Relaxed surfaces of Co2TiIn (P63/mmc)

Miller indices refer to the conventional cell with roughly a = 4.3 Å, c = 7.3 Å. A slab's termination, or an adsorbate's site, needn't be the most stable one. Unless it was free, the lattice is the bulk crystal's, which may come from another functional.

A (0001) slab (16 Co, 8 In and 8 Ti atoms), relaxed in r2SCAN with the first 12 atoms held:
32
Lattice="4.2711 0 0 0 7.3809 0 0 0 28.7221" pbc="T T F"
In 0 0 11.901
In 2.136 3.69 11.901
Co 2.136 1.228 12.664
Co 0 4.919 12.664
Ti 0 2.459 13.795
Ti 2.136 6.15 13.795
Co 2.136 1.228 14.927
Co 0 4.919 14.927
In 0 0 15.69
In 2.136 3.69 15.69
Co 0 2.462 16.452
Co 2.136 6.153 16.452
In 0 0.132 7.717
In 2.136 3.822 7.717
Co 2.136 1.387 8.016
Co 0 5.077 8.016
Co 0 2.534 8.651
Co 2.136 6.224 8.651
Ti 2.136 1.254 10.119
Ti 0 4.944 10.119
Co 0 2.459 10.975
Co 2.136 6.15 10.975
Ti 2.136 1.235 17.606
Ti 0 4.926 17.606
Co 0 2.475 18.719
Co 2.136 6.165 18.719
In 0 0.016 19.523
In 2.136 3.706 19.523
Co 2.136 1.261 20.245
Co 0 4.952 20.245
Ti 0 2.45 21.091
Ti 2.136 6.14 21.091

A (10-12) slab (16 Co, 8 In and 8 Ti atoms, net moment 1.1 μB), relaxed in r2SCAN with the first 13 atoms held:
32
Lattice="4.2711 0 0 0 10.5775 0 0 0 24.4823" pbc="T T F"
Co 2.136 0.034 10.174
Ti 0 4.514 10.966
Co 2.136 6.184 11.058
In 2.136 2.298 11.405
In 0 7.587 11.405
Ti 0 0.082 11.845
Co 2.136 8.99 11.753
Co 2.136 4.563 12.637
Co 0 2.609 12.818
Ti 2.136 7.089 13.609
Co 0 8.759 13.702
In 0 4.873 14.049
In 2.136 10.162 14.049
Co 2.136 9.295 7.45
Co 0 8.031 7.621
In 2.136 5.244 8.3
Co 0 3.728 8.506
In 0 10.477 8.499
Ti 2.136 2.134 8.582
Co 0 6.387 9.178
Ti 2.136 8.063 9.353
Co 0 1.997 9.971
Co 0 1.018 14.445
Ti 2.136 2.639 14.563
Co 0 7.149 15.354
Co 2.136 5.32 15.541
Ti 0 9.728 16.061
Co 2.136 0.652 16.371
In 2.136 7.815 16.713
Ti 0 5.19 16.883
In 0 2.046 16.994
Co 2.136 3.536 16.956

A (10-13) slab (40 Co, 20 In and 20 Ti atoms, net moment 3.1 μB), relaxed in r2SCAN with the first 26 atoms held:
80
Lattice="8.5275 0 0 -2.11 13.4313 0 0 0 25.1268" pbc="T T F"
Ti 0.004 7.378 10.652
Ti 4.268 7.378 10.652
Co 2.146 11.928 10.761
Co 6.41 11.928 10.761
In 2.139 9.464 11.521
In 6.403 9.464 11.521
Co 2.133 6.999 12.281
Co 6.396 6.999 12.281
Ti 0.011 11.549 12.39
Ti 4.274 11.549 12.39
Co -0.007 2.67 12.498
Co 4.257 2.67 12.498
In 2.125 1.222 12.563
In 6.388 1.222 12.563
Co 2.146 13.204 12.629
Co 6.41 13.204 12.629
Ti 2.129 4.326 12.737
Ti 6.392 4.326 12.737
Co 0.007 8.876 12.846
Co 4.27 8.876 12.846
In 0 6.411 13.606
In 4.264 6.411 13.606
Co -0.007 3.947 14.366
Co 4.257 3.947 14.366
Ti 2.135 8.497 14.475
Ti 6.399 8.497 14.475
In -0.042 2.898 7.726
In 2.074 7.228 7.997
In 6.448 7.257 8.051
Co 0.053 0.257 8.284
Co 4.256 0.361 8.251
Ti 2.36 4.314 8.431
Ti 6.133 4.337 8.433
Co -0.008 5.699 8.406
Co 4.258 8.556 8.503
Co 0.014 8.658 8.483
Co 2.083 1.546 8.614
Co 6.294 1.582 8.592
Co 4.252 5.993 8.644
Ti 2.135 10.214 8.786
Ti 6.38 10.306 8.793
In 0.047 12.407 9.137
In 4.254 12.452 9.127
Co 0.013 10.09 10.2
Co 4.274 10.096 10.156
Ti -0.011 1.145 10.387
Ti 4.281 1.195 10.367
Co 2.114 5.773 10.355
Co 6.408 5.767 10.359
Co 2.13 2.827 10.486
Co 6.393 2.843 10.489
In -0.001 4.331 10.58
In 4.259 4.341 10.633
In 2.144 11.533 14.493
In 6.404 11.544 14.546
Co 0.01 13.032 14.638
Co 4.273 13.048 14.641
Ti -0.004 1.299 14.74
Ti 4.232 1.248 14.76
Co -0.006 10.107 14.768
Co 4.289 10.102 14.771
Co 6.39 5.784 14.926
Co 2.129 5.779 14.97
In 2.149 3.422 16
In 6.356 3.468 15.99
Ti 0.023 5.569 16.334
Ti 4.268 5.661 16.341
Co 2.219 0.861 16.535
Co 6.429 0.897 16.513
Co 2.151 9.882 16.483
Co 6.389 7.217 16.643
Co 2.145 7.318 16.624
Co 6.411 10.176 16.721
Ti 0.27 11.538 16.694
Ti 4.043 11.561 16.696
Co -0.067 2.187 16.843
Co 4.257 2.082 16.875
In -0.045 8.618 17.076
In 4.329 8.646 17.13
In 6.445 12.977 17.4

A (10-11) slab (32 Co, 16 In and 16 Ti atoms, net moment 3.4 μB), relaxed in r2SCAN with the first 22 atoms held:
64
Lattice="8.6976 0 0 -2.0973 8.2656 0 0 0 27.9895" pbc="T T F"
Co 1.867 0.482 12.115
Co 0.819 4.615 12.115
In 4.503 3.35 12.334
In 3.454 7.482 12.334
Co -0.51 2.084 12.552
Co -1.559 6.217 12.552
Co 3.838 0.982 13.107
Co 2.79 5.115 13.107
Ti 1.804 2.669 13.718
Ti 0.756 6.802 13.718
In 0.154 0.054 13.995
In -0.895 4.187 13.995
Ti 6.153 1.572 14.271
Ti 5.104 5.705 14.271
Co 4.119 3.259 14.882
Co 3.07 7.392 14.882
Co -0.23 2.157 15.438
Co -1.279 6.29 15.438
In 3.454 0.892 15.656
In 2.406 5.024 15.656
Co 6.09 3.759 15.874
Co 5.041 7.892 15.874
In 2.907 0.724 7.288
Ti 0.242 2.351 8.142
Ti -0.827 6.3 8.172
In 5.998 1.542 8.378
In 4.925 5.628 8.433
Co 6.993 3.983 8.544
Co 5.907 8.075 8.579
Co 2.842 2.95 8.785
Co 1.887 7.01 8.771
Co 0.537 4.532 9.222
Co 1.378 0.362 9.302
Co 4.937 3.444 9.766
Co 3.922 7.617 9.764
Ti 3.863 1.012 10.371
Ti 2.821 5.101 10.421
In 1.281 2.53 10.767
In 0.268 6.677 10.754
Ti 7.228 4.052 10.944
Ti 6.158 8.174 11.015
Co 6.212 1.58 11.411
Co 5.178 5.709 11.42
Co 1.745 2.661 16.579
Co 0.682 6.798 16.57
Ti 0.729 0.189 17.046
Ti -0.298 4.333 16.975
In 6.676 1.711 17.222
In 5.592 5.83 17.236
Ti 4.094 3.229 17.618
Ti 3.039 7.406 17.569
Co 3.02 0.797 18.223
Co 1.937 4.89 18.225
Co 6.579 3.879 18.688
Co 5.323 7.975 18.768
Co 5.115 1.291 19.205
Co 3.973 5.497 19.218
Co 0.964 0.258 19.445
Co -0.047 4.432 19.411
In 1.959 2.699 19.611
In 0.935 6.878 19.557
Ti 7.715 1.89 19.848
Ti 6.687 6.207 19.817
In 5.05 3.517 20.702

A (11-22) slab (24 Co, 12 In and 12 Ti atoms), relaxed in r2SCAN with the first 18 atoms held:
48
Lattice="7.3809 0 0 0 8.6976 0 0 0 25.8619" pbc="T T F"
In 0 1.203 11.071
In 3.69 5.552 11.071
Co 2.462 1.867 11.445
Co 1.228 6.216 11.445
Ti 4.922 2.853 12.001
Ti 6.15 7.202 12.001
Co 2.462 3.838 12.556
Co 1.228 8.187 12.556
In 3.69 0.154 12.931
In 0 4.503 12.931
Co 6.153 0.819 13.306
Co 4.919 5.167 13.306
Ti 1.231 1.804 13.861
Ti 2.459 6.153 13.861
Co 6.153 2.79 14.417
Co 4.919 7.139 14.417
In 3.69 3.454 14.791
In 0 7.803 14.791
In 7.086 3.521 7.323
Co 2.157 3.926 8.085
Co 1.82 8.272 8.084
Ti 6.358 0.552 8.544
Ti 4.706 4.771 8.542
Co 1.074 1.694 8.791
In 3.647 1.897 8.849
In 7.342 6.431 8.812
Co 2.533 6.052 8.855
Co 4.9 7.224 9.468
Co 6.015 2.833 9.571
Ti 1.239 3.899 10.189
Ti 2.467 8.225 10.249
Co 6.163 4.873 10.645
Co 4.934 0.519 10.655
Co 1.243 4.138 15.206
Co 2.473 8.481 15.217
Ti 6.158 5.129 15.613
Ti 4.93 0.759 15.673
Co 2.324 1.824 16.291
Co 1.209 6.131 16.395
In 7.338 2.76 17.013
Co 6.223 7.304 17.007
Co 4.765 2.964 17.071
In 3.652 6.923 17.05
Ti 2.667 4.105 17.317
Ti 1.015 8.584 17.32
Co 5.847 0.732 17.777
Co 5.512 5.084 17.777
In 3.395 1.137 18.539

A (0001) slab (48 Co, 24 In and 24 Ti atoms), relaxed in r2SCAN with the first 36 atoms held:
96
Lattice="7.3809 0 0 0 12.8132 0 0 0 28.7221" pbc="T T F"
In 0 0 11.901
In 3.69 2.136 11.901
In 0 4.271 11.901
In 3.69 6.407 11.901
In 0 8.542 11.901
In 3.69 10.678 11.901
Co 4.919 0 12.664
Co 1.228 2.136 12.664
Co 4.919 4.271 12.664
Co 1.228 6.407 12.664
Co 4.919 8.542 12.664
Co 1.228 10.678 12.664
Ti 2.459 0 13.795
Ti 6.15 2.136 13.795
Ti 2.459 4.271 13.795
Ti 6.15 6.407 13.795
Ti 2.459 8.542 13.795
Ti 6.15 10.678 13.795
Co 4.919 0 14.927
Co 1.228 2.136 14.927
Co 4.919 4.271 14.927
Co 1.228 6.407 14.927
Co 4.919 8.542 14.927
Co 1.228 10.678 14.927
In 0 0 15.69
In 3.69 2.136 15.69
In 0 4.271 15.69
In 3.69 6.407 15.69
In 0 8.542 15.69
In 3.69 10.678 15.69
Co 2.462 0 16.452
Co 6.153 2.136 16.452
Co 2.462 4.271 16.452
Co 6.153 6.407 16.452
Co 2.462 8.542 16.452
Co 6.153 10.678 16.452
In 0.317 4.271 7.635
In 4 10.678 7.644
In 3.565 2.363 7.663
In 3.565 6.179 7.663
In 7.25 8.766 7.661
In 7.25 12.589 7.661
Co 4.797 0.222 8.016
Co 1.111 1.912 8.017
Co 5.232 4.271 7.979
Co 1.111 6.63 8.017
Co 4.797 8.32 8.016
Co 1.532 10.678 7.979
Co 6.138 2.17 8.605
Co 6.138 6.372 8.605
Co 2.442 8.576 8.607
Co 2.442 12.779 8.607
Co 2.486 4.271 8.936
Co 6.176 10.678 8.934
Ti 1.279 2.194 10.083
Ti 4.853 4.271 10.118
Ti 1.279 6.348 10.083
Ti 4.968 8.599 10.084
Ti 1.161 10.678 10.117
Ti 4.968 12.756 10.084
Co 6.147 2.141 10.934
Co 6.147 6.401 10.934
Co 2.456 8.547 10.934
Co 2.456 12.808 10.934
Co 2.464 4.271 11.203
Co 6.154 10.678 11.202
Ti 4.981 0.094 17.561
Ti 1.29 2.041 17.561
Ti 4.842 4.271 17.56
Ti 1.29 6.501 17.561
Ti 4.981 8.448 17.561
Ti 1.151 10.678 17.56
Co 2.459 0.083 18.747
Co 6.15 2.053 18.747
Co 6.15 6.489 18.747
Co 2.459 8.46 18.747
Co 2.61 4.271 18.751
Co 6.299 10.678 18.751
In 0.047 4.271 18.884
In 3.737 10.678 18.884
In 0.059 0.012 19.926
In 3.751 2.123 19.925
In 3.751 6.419 19.925
In 0.059 8.53 19.926
Co 1.225 2.278 20.079
Co 5.125 4.271 20.108
Co 1.225 6.264 20.079
Co 4.914 8.686 20.078
Co 1.434 10.678 20.109
Co 4.914 12.67 20.078
Ti 6.457 2.569 21.061
Ti 2.066 4.271 21.056
Ti 6.457 5.973 21.061
Ti 2.766 8.975 21.062
Ti 5.756 10.678 21.056
Ti 2.766 12.38 21.062

A (10-12) slab (48 Co, 24 In and 24 Ti atoms, net moment 1.7 μB), relaxed in r2SCAN with the first 42 atoms held:
96
Lattice="10.5775 0 0 0 12.8132 0 0 0 25.4544" pbc="T T F"
Ti 4.514 0 10.966
Ti 4.514 4.271 10.966
Ti 4.514 8.542 10.966
Co 6.184 2.136 11.058
Co 6.184 6.407 11.058
Co 6.184 10.678 11.058
In 7.587 0 11.405
In 2.298 2.136 11.405
In 7.587 4.271 11.405
In 2.298 6.407 11.405
In 7.587 8.542 11.405
In 2.298 10.678 11.405
Ti 0.082 0 11.845
Co 8.99 2.136 11.753
Ti 0.082 4.271 11.845
Co 8.99 6.407 11.753
Ti 0.082 8.542 11.845
Co 8.99 10.678 11.753
Co 4.563 2.136 12.637
Co 4.563 6.407 12.637
Co 4.563 10.678 12.637
Co 2.609 0 12.818
Co 2.609 4.271 12.818
Co 2.609 8.542 12.818
Ti 7.089 2.136 13.609
Ti 7.089 6.407 13.609
Ti 7.089 10.678 13.609
Co 8.759 0 13.702
Co 8.759 4.271 13.702
Co 8.759 8.542 13.702
In 4.873 0 14.049
In 10.162 2.136 14.049
In 4.873 4.271 14.049
In 10.162 6.407 14.049
In 4.873 8.542 14.049
In 10.162 10.678 14.049
Co 0.988 0 14.396
Co 0.988 4.271 14.396
Co 0.988 8.542 14.396
Ti 2.657 2.136 14.489
Ti 2.657 6.407 14.489
Ti 2.657 10.678 14.489
Co 7.839 9.292 7.504
Co 7.839 12.063 7.504
Co 9.792 10.678 7.575
In 5.287 10.678 8.27
In 10.307 0.148 8.488
In 5.161 2.15 8.473
Co 3.682 4.271 8.548
In 5.161 6.392 8.473
In 10.307 8.394 8.488
Co 3.706 8.584 8.532
Ti 1.918 10.678 8.507
Co 3.706 12.771 8.532
Ti 2.086 2.134 8.587
Ti 2.086 6.408 8.587
In 9.781 4.271 8.864
Co 6.649 4.271 9.024
Co 6.419 0.034 9.172
Co 6.419 8.508 9.172
Ti 8.003 1.979 9.331
Ti 8.003 6.563 9.331
Ti 8.107 10.678 9.413
Co 1.848 4.271 9.908
Co 1.937 0.016 9.95
Co 1.937 8.526 9.95
Co 0.028 2.13 10.105
Co 0.028 6.413 10.105
Co 0.055 10.678 10.145
Co 7.144 0.006 15.35
Co 7.116 4.271 15.309
Co 7.144 8.536 15.35
Co 5.234 2.119 15.504
Co 5.234 6.423 15.504
Co 5.323 10.678 15.546
Ti 9.642 4.271 16.042
Ti 9.746 0.157 16.123
Ti 9.746 8.385 16.123
Co 0.752 2.102 16.283
Co 0.752 6.44 16.283
Co 0.522 10.678 16.43
In 7.968 10.678 16.59
Ti 5.085 0.001 16.867
Co 3.466 2.178 16.922
Ti 5.253 4.271 16.948
Co 3.466 6.365 16.922
Ti 5.085 8.541 16.867
Co 3.49 10.678 16.906
In 7.442 1.987 16.967
In 7.442 6.555 16.967
In 2.011 8.557 16.981
In 2.011 12.798 16.981
In 1.884 4.271 17.185
Co 7.957 4.271 17.879
Co 9.91 2.885 17.951
Co 9.91 5.657 17.951
